Computed properties of Ca2La2Ir8As7P (I4mm)

This crystal was modelled from CaLaCo4P4 (P4/mmm; itself a constructed crystal) by replacing Co by Ir, then replacing 87.5% of the P by As in an ordered pattern.

The geometry is from r2SCAN (VASP, 450 eV cutoff) under symmetry constraints. Values from PBEsol (Quantum ESPRESSO) and the machine-learned potential PET-OMat-S follow a separate relaxation.

Computing times, on virtual CPUs of a shared Intel Xeon server
Method | k-points | One run
r2SCAN (VASP) | 5×5×5 | not given
r2SCAN (GPAW) | 5×5×5 | 1.8 h on 8 CPUs
PBEsol (Quantum ESPRESSO) | 5×5×5 | not given
PET-OMat-S | n/a | under 1 s on 1 CPU
One run is the wall time to compute the 20-atom cell from scratch, at fixed geometry with those k-points, plus any analysis of its bands, orbitals and charges, which differs between methods.

A machine-learned potential finds that this structure, once disturbed, distorts and gains at least 12 meV per atom. The formation energy's elemental references include orthorhombic P. The density of states is a broadened average over interpolated bands, and can be 20% or more from the value at the Fermi level itself.

{"space_group": "I4mm (No. 107)", "abc_angstrom": [5.701, 5.701, 23.536], "angles": [90, 90, 90], "sites": [["As", "4b", 0, 0.5, 0.1831], ["As", "4b", 0, 0.5, 0.3171], ["As", "2a", 0, 0, 0.0621], ["As", "2a", 0, 0, 0.5643], ["As", "2a", 0, 0, 0.4386], ["P", "2a", 0, 0, 0.9296], ["Ca", "4b", 0, 0.5, 0.4978], ["Ir", "8c", 0.2491, 0.2491, 0.1225], ["Ir", "8c", 0.2513, 0.2513, 0.3797], ["La", "2a", 0, 0, 0.2499], ["La", "2a", 0, 0, 0.7504]]}

Property | r2SCAN | PBEsol | PET-OMat-S
Formation energy (eV/atom) | −0.758 | −0.645 | −0.648
Volume per atom (Å³) | 19.13 | 18.62 | 19.21
Density of states within 0.4 eV of E_F (states/eV per atom) | 0.44 | 0.49 | n/a

It has no band gap in r2SCAN.

At 0 K, PET-OMat-S finds it unstable, with imaginary vibration at the zone centre (down to 45i cm⁻¹).